Relaxed structures from a DFT study of interstitial H near the interface of orthorhombic Hf0.5Zr0.5O2(100) on amorphous SiO2

They can include metastable forms and reference structures, such as a clean host or a free molecule. Learned potentials proposed many of the starting structures, and made any amorphous part.

A periodic cell (HHf25O174Si37Zr25, charge -1), relaxed in r2SCAN:
262
Lattice="11.3069 0 0 0.0483 11.343 0 0 0 25.8547" pbc="T T T"
O 9.701 7.96 0.009
O 2.899 5.982 0.141
O 11.205 10.223 0.053
O 6.715 1.057 0.172
O 4.987 7.603 0.181
O 7.29 8.83 0.219
O 9.303 1.882 0.288
O 0.38 6.771 0.294
O 4.867 4.085 0.397
O 2.465 10.871 0.406
Zr 2.407 1.817 1.002
Zr 9.118 4.11 0.974
Hf 1.103 4.966 0.993
Hf 3.584 9.207 0.966
Zr 11.285 8.567 1.226
Zr 4.64 5.799 1.315
Zr 6.802 10.67 1.277
Hf 10.439 0.601 1.445
Hf 5.892 2.76 1.386
Hf 8.222 7.375 1.386
O 8.763 10.758 1.733
O 4.233 1.586 1.821
O 10.926 3.677 1.844
O 6.594 6.18 1.849
O 1.883 8.467 1.847
O 5.234 10.084 2.35
O 7.673 3.31 2.437
O 0.91 1.067 2.462
O 2.019 3.377 2.479
O 3.148 5.552 2.643
O 8.891 5.595 2.584
O 4.168 7.86 2.592
O 9.865 7.915 2.563
O 10.973 10.216 2.674
O 6.475 1.007 2.759
O 0.677 6.143 2.898
O 7.441 8.712 2.901
O 5.265 4.049 2.993
O 9.771 1.614 3.114
O 2.985 10.777 3.245
Zr 2.422 7.324 3.607
Zr 4.603 0.512 3.692
Zr 0.274 2.84 3.67
Zr 7.052 5.109 3.663
Zr 9.22 9.69 3.74
Hf 5.638 8.57 3.912
Hf 7.941 1.815 4.032
Hf 10.309 6.31 4.036
Hf 1.157 10.848 3.98
Hf 3.399 4.076 4.074
O 5.815 6.545 4.446
O 1.114 8.704 4.412
O 3.494 1.995 4.505
O 10.34 4.246 4.515
O 8.052 11.116 4.524
O 0.496 1.268 5.039
O 5.135 10.265 4.979
O 7.292 3.56 5.06
O 2.737 5.822 5.113
O 9.562 8.082 5.051
O 8.46 5.836 5.214
O 3.9 8.11 5.206
O 1.694 3.52 5.283
O 10.616 10.386 5.262
O 6.136 1.317 5.382
O 6.996 8.817 5.638
O 4.724 4.315 5.699
O 0.161 6.503 5.739
O 9.166 2.027 5.758
O 2.022 10.807 5.854
H 3.94 0.341 6.192
Zr 2.432 1.517 6.333
Zr 9.109 4.1 6.304
Zr 4.57 6.394 6.279
Zr 0.103 8.659 6.265
Zr 6.845 10.893 6.298
Hf 10.384 0.66 6.617
Hf 8.139 7.453 6.588
Hf 3.64 9.755 6.567
Hf 5.856 2.95 6.711
Hf 1.363 5.099 6.67
O 6.437 6.287 7.096
O 1.939 8.512 7.117
O 10.913 3.994 7.184
O 8.665 10.876 7.181
O 4.075 2.141 7.464
O 0.811 1.198 7.644
O 9.905 8.003 7.639
O 7.639 3.475 7.735
O 3.164 5.678 7.669
O 5.413 10.276 7.701
O 8.797 5.734 7.846
O 4.283 8.046 7.837
O 11.038 10.259 7.829
O 6.5 1.22 7.999
O 1.896 3.517 8.068
O 0.756 6.296 8.349
O 7.516 8.601 8.322
O 3.038 10.98 8.326
O 9.749 1.769 8.431
O 5.309 4.115 8.455
Zr 6.969 5.301 8.923
Zr 2.507 7.445 8.86
Zr 9.215 9.779 8.884
Zr 4.748 0.69 8.991
Zr 0.16 2.925 8.994
Hf 10.23 6.472 9.179
Hf 1.2 10.888 9.153
Hf 3.461 4.013 9.308
Hf 5.694 8.761 9.29
Hf 7.936 1.973 9.361
O 1.231 8.822 9.636
O 5.715 6.688 9.687
O 10.312 4.419 9.85
O 8.272 11.316 9.979
O 3.555 2 10.091
O 0.605 1.246 10.162
O 2.748 5.82 10.237
O 9.619 8.201 10.237
O 5.115 10.507 10.304
O 7.313 3.755 10.429
O 8.427 6.037 10.422
O 10.708 10.422 10.367
O 3.885 8.238 10.533
O 6.198 1.5 10.653
O 1.593 3.553 10.712
O 7.032 9.008 10.943
O 0.038 6.601 11.017
O 9.178 2.254 11.149
O 4.678 4.335 11.066
O 2.253 10.871 11.123
Zr 4.46 6.432 11.433
Zr 0.168 8.714 11.439
Zr 9.044 4.333 11.511
Zr 2.168 1.592 11.563
Hf 10.012 0.462 11.676
Zr 6.758 11.008 11.7
Hf 1.246 5.293 11.849
Hf 8.252 7.617 11.836
Hf 5.906 3.09 12.118
O 6.4 6.424 12.155
O 1.857 8.279 12.297
Hf 3.386 9.558 12.285
O 10.855 4.042 12.555
O 8.483 11.166 12.614
O 0.249 1.523 12.664
O 3.017 5.838 12.838
O 9.911 8.231 12.885
O 3.462 0.995 13.009
O 8.785 5.868 13.016
O 11.001 10.378 12.954
O 5.192 10.416 13.118
O 6.083 1.309 13.162
O 4.623 7.79 13.172
O 1.883 3.301 13.324
O 7.448 3.86 13.251
Si 0.265 2.92 13.451
O 7.298 8.346 13.534
O 4.527 3.441 13.599
Si 6.115 7.295 13.562
Si 4.799 0.528 13.806
O 0.808 5.891 13.786
Si 10.363 9.322 14.019
Si 7.811 5.208 14.155
O 2.733 9.902 14.168
Si 2.289 6.156 14.325
Si 3.162 3.537 14.413
O 6.493 6.086 14.626
O 0.33 8.759 14.827
O 11.019 2.721 14.912
O 9.232 9.63 15.141
O 2.899 4.923 15.194
O 2.561 7.475 15.194
Si 1.907 8.963 15.166
O 4.766 0.685 15.437
O 2.861 2.38 15.516
O 8.691 5.006 15.497
O 0.378 0.302 15.986
Si 11.069 1.77 16.213
Si 4.105 1.842 16.389
O 9.556 7.364 16.452
O 9.523 1.558 16.641
O 5.069 3.158 16.557
Si 9.252 8.954 16.627
Si 9.428 5.777 16.724
O 1.827 9.569 16.693
O 10.819 5.007 17.055
Si 0.587 10.499 17.15
O 0.558 2.621 17.336
O 7.511 3.077 17.347
O 7.825 9.143 17.432
O 10.489 9.688 17.403
Si 6.048 3.583 17.768
O 3.682 1.404 17.9
Si 8.711 2.17 17.891
Si 11.102 3.81 18.127
O 8.651 5.581 18.113
O 6.104 5.164 18.151
O 0.908 11.32 18.515
O 8.078 0.952 18.73
O 9.751 3.103 18.726
Si 7.109 8.906 18.897
Si 7.352 5.804 19.006
O 5.569 2.753 19.071
O 5.493 9.056 19.177
O 0.703 4.324 19.331
O 7.335 7.373 19.315
Si 4.266 1.843 19.366
O 1.334 6.887 19.693
O 7.827 9.938 19.913
Si 8.474 0.045 20.002
Si 0.349 10.932 19.983
O 4.731 0.521 20.146
O 0.578 9.351 20.075
O 10.1 11.24 20.079
O 3.306 2.638 20.422
O 7.482 5.025 20.407
Si 1.192 5.423 20.376
O 3.115 8.731 20.422
Si 1.583 8.223 20.581
Si 4.725 8.78 20.605
O 2.644 5.071 20.959
O 1.01 0.403 21.166
O 5.093 4.335 21.238
O 8.018 0.822 21.316
O 5.223 7.416 21.328
Si 3.581 3.878 21.47
O 0.182 5.52 21.642
Si 4.71 0.141 21.727
Si 6.61 4.58 21.69
O 5.112 9.918 21.698
O 1.1 7.921 22.103
O 7.258 3.221 22.245
O 3.282 0.377 22.383
Si 7.259 1.63 22.454
Si 1.713 0.618 22.593
O 5.758 1.045 22.558
O 6.555 5.744 22.814
Si 0.473 6.597 22.828
Si 5.503 6.978 22.869
O 3.389 3.634 23.064
O 1.414 2.102 23.171
O 4.128 6.605 23.615
O 10.426 6.75 23.685
O 6.208 8.182 23.71
O 1.257 10.886 23.704
O 8.093 1.382 23.816
O 1.647 6.145 23.823
Si 2.516 2.817 24.174
Si 2.863 6.877 24.626
O 3.307 1.691 24.998
O 2.712 8.422 25.079
Si 5.92 8.643 25.216
Si 7.914 1.9 25.313
Si 10.215 6.422 25.279
Si 1.155 11.062 25.297
O 1.878 3.559 25.521
O 10.702 4.784 25.545
O 5.226 10.064 25.571
O 7.429 3.402 25.658
O 0.596 1.188 25.796
O 8.652 5.879 25.809

A periodic cell (HHf25O174Si37Zr25, charge +1), relaxed in HSE06:
262
Lattice="11.3069 0 0 0.0483 11.343 0 0 0 25.8547" pbc="T T T"
O 9.683 7.994 0.018
O 11.209 10.272 0.055
O 6.781 1.032 0.163
O 2.858 6.026 0.199
O 4.939 7.718 0.213
O 7.264 8.847 0.247
O 9.324 1.893 0.271
O 0.308 6.761 0.344
O 2.458 10.951 0.371
O 4.9 4.145 0.657
Zr 2.432 1.849 0.949
Zr 9.098 4.118 0.933
Hf 1.049 4.942 0.91
Hf 3.556 9.342 1.076
Zr 11.313 8.601 1.193
Hf 5.963 2.687 1.339
Zr 4.641 5.973 1.278
Zr 6.858 10.668 1.3
Hf 10.481 0.604 1.43
Hf 8.242 7.409 1.403
O 4.251 1.555 1.768
O 10.889 3.712 1.834
O 8.811 10.749 1.754
O 6.589 6.188 1.906
O 1.867 8.458 1.904
O 2.006 3.45 2.441
O 7.682 3.352 2.426
O 5.336 10.093 2.425
O 0.943 1.103 2.461
O 8.922 5.637 2.582
O 4.173 7.93 2.641
O 9.936 7.934 2.561
O 6.488 1.032 2.748
O 11.044 10.236 2.691
O 3.424 5.58 2.782
O 7.501 8.7 2.948
O 0.783 6.122 2.954
O 3.016 10.718 3.02
O 9.798 1.634 3.097
O 5.326 3.728 3.241
Zr 4.579 0.495 3.616
Zr 0.238 2.844 3.619
Zr 2.449 7.335 3.63
Zr 7.17 5.182 3.687
Zr 9.289 9.694 3.735
Hf 7.982 1.805 4.032
H 5.674 3.237 3.997
Hf 10.362 6.307 4.02
Hf 5.668 8.591 3.978
Hf 1.258 10.881 3.994
Hf 3.316 4.073 4.092
O 3.471 1.968 4.469
O 10.339 4.246 4.512
O 5.88 6.528 4.481
O 1.273 8.784 4.513
O 8.118 11.114 4.529
O 0.506 1.28 5.03
O 7.293 3.579 5.048
O 5.071 10.345 5.032
O 9.589 8.096 5.052
O 2.718 5.825 5.168
O 8.508 5.836 5.215
O 6.192 1.32 5.334
O 1.646 3.544 5.255
O 3.975 8.063 5.257
O 10.733 10.375 5.274
O 4.66 4.243 5.729
O 0.179 6.529 5.734
O 6.989 8.839 5.658
O 2.48 11.082 5.716
O 9.178 2.036 5.755
Zr 2.303 1.78 6.308
Zr 9.119 4.086 6.322
Zr 4.578 6.333 6.304
Zr 0.084 8.63 6.288
Zr 6.853 10.903 6.293
Hf 10.364 0.631 6.626
Hf 8.128 7.441 6.605
Hf 3.656 9.674 6.624
Hf 5.852 2.879 6.721
Hf 1.36 5.146 6.703
O 6.432 6.239 7.107
O 1.932 8.565 7.138
O 4.129 1.752 7.204
O 10.938 3.994 7.182
O 8.674 10.847 7.177
O 0.825 1.133 7.6
O 9.898 7.965 7.643
O 7.634 3.444 7.724
O 3.157 5.665 7.716
O 5.413 10.244 7.653
O 8.775 5.703 7.841
O 11.032 10.225 7.832
O 1.98 3.402 7.949
O 4.279 7.985 7.863
O 6.517 1.174 7.986
O 7.524 8.576 8.314
O 9.774 1.767 8.417
O 5.248 3.971 8.433
O 0.763 6.287 8.353
O 3.072 10.826 8.368
Zr 6.948 5.231 8.93
Zr 2.514 7.445 8.901
Zr 9.224 9.747 8.897
Zr 4.743 0.641 8.982
Zr 0.176 2.887 8.971
Hf 10.212 6.428 9.194
Hf 1.225 10.825 9.162
Hf 5.711 8.712 9.297
Hf 7.939 1.933 9.37
Hf 3.42 4.045 9.373
O 5.711 6.621 9.683
O 1.215 8.777 9.656
O 10.318 4.366 9.83
O 3.54 1.974 10.002
O 8.305 11.288 9.969
O 0.641 1.224 10.109
O 9.607 8.168 10.231
O 5.171 10.474 10.249
O 2.731 5.839 10.266
O 7.311 3.718 10.415
O 8.421 5.983 10.403
O 10.72 10.388 10.37
O 3.9 8.209 10.538
O 6.201 1.463 10.636
O 1.612 3.552 10.632
O 7.036 8.975 10.93
O 11.314 6.566 11.018
O 9.172 2.224 11.14
O 4.667 4.322 11.052
O 2.272 10.856 11.121
Zr 2.179 1.558 11.527
Zr 9.045 4.292 11.507
Zr 4.456 6.418 11.455
Zr 0.131 8.675 11.457
Hf 9.994 0.422 11.679
Zr 6.74 10.976 11.694
Hf 8.237 7.575 11.84
Hf 1.233 5.28 11.866
Hf 5.906 3.061 12.125
O 6.384 6.408 12.151
O 1.825 8.251 12.281
Hf 3.352 9.518 12.333
O 10.867 4.002 12.519
O 0.276 1.497 12.607
O 8.456 11.142 12.592
O 3.01 5.833 12.839
O 9.891 8.202 12.883
O 10.963 10.342 12.95
O 3.467 0.998 12.971
O 8.777 5.825 12.992
O 6.081 1.283 13.139
O 5.17 10.411 13.089
O 7.452 3.837 13.229
O 4.618 7.77 13.173
O 1.896 3.29 13.271
Si 0.284 2.883 13.419
O 7.288 8.319 13.518
O 4.528 3.43 13.573
Si 6.108 7.271 13.567
Si 4.791 0.523 13.792
O 0.805 5.863 13.778
Si 10.332 9.291 14.03
Si 7.81 5.182 14.152
O 2.702 9.87 14.183
Si 2.279 6.136 14.332
Si 3.163 3.52 14.391
O 6.486 6.055 14.608
O 0.306 8.73 14.816
O 11.048 2.685 14.872
O 9.199 9.602 15.138
O 2.894 4.898 15.177
O 2.534 7.455 15.2
Si 1.87 8.938 15.192
O 4.757 0.682 15.414
O 2.859 2.359 15.477
O 8.68 5.005 15.493
O 0.348 0.295 15.994
Si 11.054 1.771 16.203
Si 4.094 1.836 16.375
O 5.042 3.158 16.546
O 9.51 7.359 16.462
O 9.496 1.595 16.579
Si 9.206 8.946 16.638
Si 9.393 5.775 16.741
O 1.778 9.555 16.703
O 10.783 5.01 17.064
Si 0.54 10.494 17.157
O 0.528 2.635 17.322
O 7.477 3.068 17.325
O 7.784 9.146 17.438
O 10.446 9.683 17.396
Si 8.683 2.162 17.848
Si 6.023 3.58 17.761
O 3.663 1.394 17.877
Si 11.06 3.807 18.127
O 8.612 5.576 18.124
O 6.081 5.152 18.169
O 0.847 11.317 18.518
O 8.087 0.913 18.66
O 9.712 3.085 18.701
Si 7.068 8.915 18.904
Si 7.319 5.811 19.023
O 5.545 2.741 19.053
O 5.453 9.058 19.189
Si 4.237 1.845 19.343
O 7.293 7.382 19.312
O 0.628 4.323 19.354
O 1.248 6.892 19.696
O 7.778 9.959 19.914
Si 8.438 0.06 19.977
Si 0.299 10.935 19.988
O 4.688 0.534 20.144
O 0.53 9.359 20.09
O 10.057 11.241 20.127
O 3.28 2.659 20.384
O 7.452 5.072 20.447
Si 1.139 5.428 20.378
O 3.064 8.719 20.397
Si 1.534 8.225 20.571
Si 4.667 8.791 20.603
O 2.613 5.093 20.912
O 0.99 0.418 21.145
O 7.96 0.914 21.238
O 5.062 4.363 21.216
Si 3.551 3.905 21.414
O 5.153 7.444 21.366
Si 4.678 0.16 21.719
Si 6.56 4.623 21.711
O 0.182 5.515 21.688
O 5.035 9.931 21.698
O 1.08 7.931 22.105
O 7.19 3.263 22.293
O 3.261 0.429 22.392
Si 7.226 1.665 22.42
Si 1.687 0.638 22.563
O 5.746 1.038 22.554
Si 0.449 6.625 22.839
O 6.464 5.775 22.854
Si 5.44 7.032 22.903
O 3.345 3.671 23.014
O 1.382 2.109 23.17
O 4.079 6.7 23.703
O 10.395 6.784 23.693
O 6.159 8.242 23.74
O 1.231 10.909 23.682
O 8.098 1.388 23.766
O 1.596 6.226 23.896
Si 2.498 2.846 24.119
Si 2.803 6.967 24.693
O 3.329 1.774 24.981
O 2.631 8.489 25.202
Si 5.887 8.729 25.233
Si 7.955 1.884 25.264
Si 10.174 6.449 25.273
Si 1.148 11.106 25.262
O 1.859 3.586 25.474
O 10.653 4.79 25.506
O 7.427 3.373 25.638
O 5.229 10.145 25.652
O 0.604 1.229 25.791
O 8.63 5.903 25.832

A periodic cell (HHf25O174Si37Zr25, charge +1), relaxed in HSE06:
262
Lattice="11.3069 0 0 0.0483 11.343 0 0 0 25.8547" pbc="T T T"
O 9.679 7.993 0.018
O 11.191 10.264 0.059
O 6.739 1.067 0.191
O 2.87 6.006 0.167
O 4.946 7.656 0.236
O 9.303 1.893 0.283
O 0.328 6.784 0.318
O 7.258 8.853 0.258
O 4.89 4.137 0.426
O 2.443 10.926 0.371
Zr 2.406 1.844 0.935
Zr 9.099 4.134 0.936
Hf 1.081 4.972 0.914
Hf 3.544 9.29 1.04
Zr 11.287 8.596 1.199
Zr 4.641 5.852 1.294
Zr 6.827 10.687 1.282
Hf 10.454 0.606 1.432
Hf 5.914 2.786 1.371
Hf 8.221 7.407 1.401
O 4.233 1.621 1.784
O 10.897 3.723 1.828
O 8.782 10.755 1.762
O 6.583 6.212 1.878
O 1.849 8.46 1.893
O 7.69 3.339 2.44
O 2.016 3.424 2.417
O 5.312 10.107 2.415
O 0.918 1.104 2.463
O 8.885 5.625 2.584
O 9.899 7.942 2.565
O 3.23 5.599 2.681
O 4.148 7.937 2.663
O 11.021 10.238 2.697
O 6.467 1.038 2.767
O 0.71 6.157 2.939
O 5.304 4.036 3.023
O 7.478 8.708 2.963
O 2.997 10.748 3.026
O 9.782 1.642 3.104
Zr 4.565 0.515 3.579
Zr 0.249 2.877 3.573
Zr 7.059 5.136 3.646
Zr 2.417 7.333 3.613
Zr 9.259 9.705 3.722
Hf 7.955 1.824 4.018
Hf 3.441 4.085 4.018
Hf 10.307 6.315 4.009
Hf 5.636 8.61 3.966
Hf 1.247 10.882 3.983
O 3.482 1.988 4.48
O 10.336 4.254 4.513
O 5.841 6.555 4.481
O 1.259 8.809 4.514
O 8.104 11.125 4.546
O 0.491 1.31 5.026
O 5.053 10.376 5.041
O 7.317 3.581 5.075
O 2.773 5.825 5.133
O 9.577 8.109 5.059
O 1.649 3.589 5.185
O 8.485 5.838 5.218
O 3.956 8.094 5.271
O 10.714 10.393 5.28
O 6.167 1.315 5.393
O 4.703 4.269 5.716
O 0.192 6.542 5.716
O 6.97 8.839 5.67
O 2.464 11.117 5.724
O 9.166 2.042 5.766
Zr 2.151 1.848 6.227
Zr 9.154 4.107 6.291
Zr 4.586 6.357 6.283
Zr 0.074 8.644 6.274
Zr 6.87 10.876 6.29
H 4.522 1.114 6.36
Hf 10.327 0.632 6.63
Hf 8.132 7.43 6.591
Hf 3.637 9.686 6.623
Hf 5.973 2.974 6.662
Hf 1.383 5.165 6.657
O 4.154 1.664 7.07
O 6.439 6.224 7.113
O 1.923 8.581 7.145
O 10.983 3.985 7.166
O 8.666 10.857 7.206
O 0.794 1.141 7.589
O 9.901 7.968 7.643
O 7.68 3.471 7.734
O 3.162 5.673 7.704
O 5.409 10.268 7.663
O 8.795 5.711 7.838
O 11.027 10.226 7.838
O 2.042 3.365 7.884
O 4.283 7.998 7.865
O 6.5 1.219 8.006
O 0.775 6.276 8.34
O 7.525 8.576 8.316
O 9.776 1.775 8.437
O 5.251 3.938 8.398
O 3.083 10.84 8.384
Zr 6.97 5.234 8.928
Zr 2.518 7.447 8.893
Zr 9.231 9.737 8.908
Zr 4.786 0.612 9.043
Zr 0.193 2.891 8.951
Hf 10.229 6.427 9.185
Hf 1.232 10.821 9.152
Hf 5.721 8.698 9.293
Hf 7.944 1.932 9.375
Hf 3.436 4.063 9.351
O 5.716 6.614 9.678
O 1.224 8.778 9.661
O 10.327 4.359 9.821
O 3.547 1.976 9.937
O 8.313 11.289 9.986
O 0.66 1.225 10.092
O 9.62 8.162 10.233
O 2.743 5.846 10.261
O 5.183 10.457 10.276
O 7.314 3.712 10.413
O 8.429 5.979 10.397
O 10.73 10.387 10.375
O 3.911 8.206 10.539
O 1.629 3.557 10.595
O 6.2 1.445 10.659
O 7.054 8.972 10.928
O 4.674 4.313 11.037
O 11.328 6.563 11.014
O 2.293 10.865 11.117
O 9.17 2.222 11.16
Zr 2.196 1.563 11.502
Zr 9.057 4.287 11.504
Zr 4.465 6.416 11.453
Zr 0.141 8.675 11.46
Hf 10.008 0.423 11.68
Zr 6.768 10.963 11.722
Hf 8.252 7.57 11.838
Hf 1.246 5.279 11.859
Hf 5.915 3.06 12.134
O 6.394 6.408 12.148
O 1.837 8.254 12.28
Hf 3.366 9.516 12.328
O 10.884 3.999 12.507
O 0.305 1.497 12.588
O 8.478 11.139 12.611
O 3.02 5.835 12.834
O 3.5 1.03 12.943
O 9.9 8.205 12.882
O 8.791 5.823 12.988
O 10.976 10.345 12.95
O 5.177 10.419 13.095
O 6.105 1.288 13.161
O 7.463 3.84 13.227
O 4.63 7.773 13.169
O 1.908 3.301 13.258
Si 0.3 2.879 13.409
O 7.297 8.326 13.509
O 4.543 3.451 13.574
Si 6.12 7.273 13.562
Si 4.801 0.534 13.792
O 0.813 5.871 13.765
Si 10.342 9.295 14.031
Si 7.824 5.183 14.15
O 2.71 9.882 14.174
Si 2.285 6.145 14.326
Si 3.172 3.531 14.386
O 6.502 6.061 14.605
O 0.318 8.732 14.812
O 11.044 2.67 14.853
O 9.208 9.604 15.136
O 2.896 4.907 15.172
O 2.546 7.465 15.188
Si 1.881 8.949 15.186
O 4.749 0.684 15.412
O 2.863 2.366 15.465
O 8.695 5.003 15.487
O 0.349 0.293 15.985
Si 11.052 1.768 16.196
Si 4.091 1.841 16.374
O 5.047 3.156 16.54
O 9.517 7.359 16.455
O 9.497 1.589 16.585
Si 9.215 8.946 16.637
Si 9.404 5.776 16.738
O 1.79 9.564 16.696
O 10.796 5.016 17.06
Si 0.548 10.497 17.154
O 0.533 2.639 17.302
O 7.481 3.062 17.327
O 7.793 9.148 17.433
O 10.458 9.679 17.392
Si 6.025 3.576 17.759
O 3.654 1.402 17.872
Si 8.69 2.162 17.857
Si 11.073 3.808 18.119
O 8.617 5.57 18.114
O 6.084 5.149 18.158
O 0.851 11.328 18.51
O 8.093 0.926 18.687
O 9.725 3.09 18.696
Si 7.076 8.912 18.899
O 5.542 2.737 19.049
Si 7.323 5.806 19.013
O 5.462 9.054 19.183
Si 4.231 1.844 19.341
O 0.648 4.316 19.344
O 7.304 7.377 19.299
O 1.261 6.884 19.686
O 7.784 9.953 19.911
Si 8.447 0.052 19.992
Si 0.31 10.93 19.98
O 4.674 0.526 20.136
O 0.558 9.356 20.062
O 10.066 11.221 20.117
O 3.278 2.659 20.384
O 7.454 5.059 20.432
Si 1.148 5.424 20.372
O 3.082 8.699 20.399
Si 1.547 8.217 20.562
Si 4.684 8.783 20.602
O 2.619 5.091 20.916
O 0.991 0.41 21.144
O 5.067 4.353 21.22
O 7.984 0.879 21.274
Si 3.554 3.9 21.42
O 5.191 7.441 21.359
Si 4.672 0.154 21.714
Si 6.571 4.609 21.702
O 0.179 5.515 21.673
O 5.044 9.929 21.694
O 1.074 7.931 22.091
O 7.207 3.248 22.271
O 3.256 0.414 22.39
Si 7.226 1.653 22.431
O 5.738 1.042 22.538
Si 1.682 0.63 22.566
O 6.491 5.761 22.842
Si 0.45 6.622 22.828
Si 5.465 7.015 22.896
O 3.341 3.66 23.015
O 1.373 2.105 23.16
O 4.091 6.678 23.667
O 10.399 6.783 23.686
O 1.219 10.904 23.684
O 8.065 1.393 23.798
O 6.171 8.212 23.756
O 1.605 6.216 23.87
Si 2.485 2.84 24.116
Si 2.825 6.938 24.665
O 3.294 1.745 24.972
O 2.662 8.465 25.173
Si 7.922 1.903 25.293
Si 10.181 6.455 25.269
Si 5.88 8.679 25.253
Si 1.133 11.095 25.266
O 1.846 3.578 25.473
O 10.665 4.806 25.521
O 5.209 10.101 25.647
O 7.431 3.403 25.66
O 0.583 1.217 25.792
O 8.632 5.91 25.826
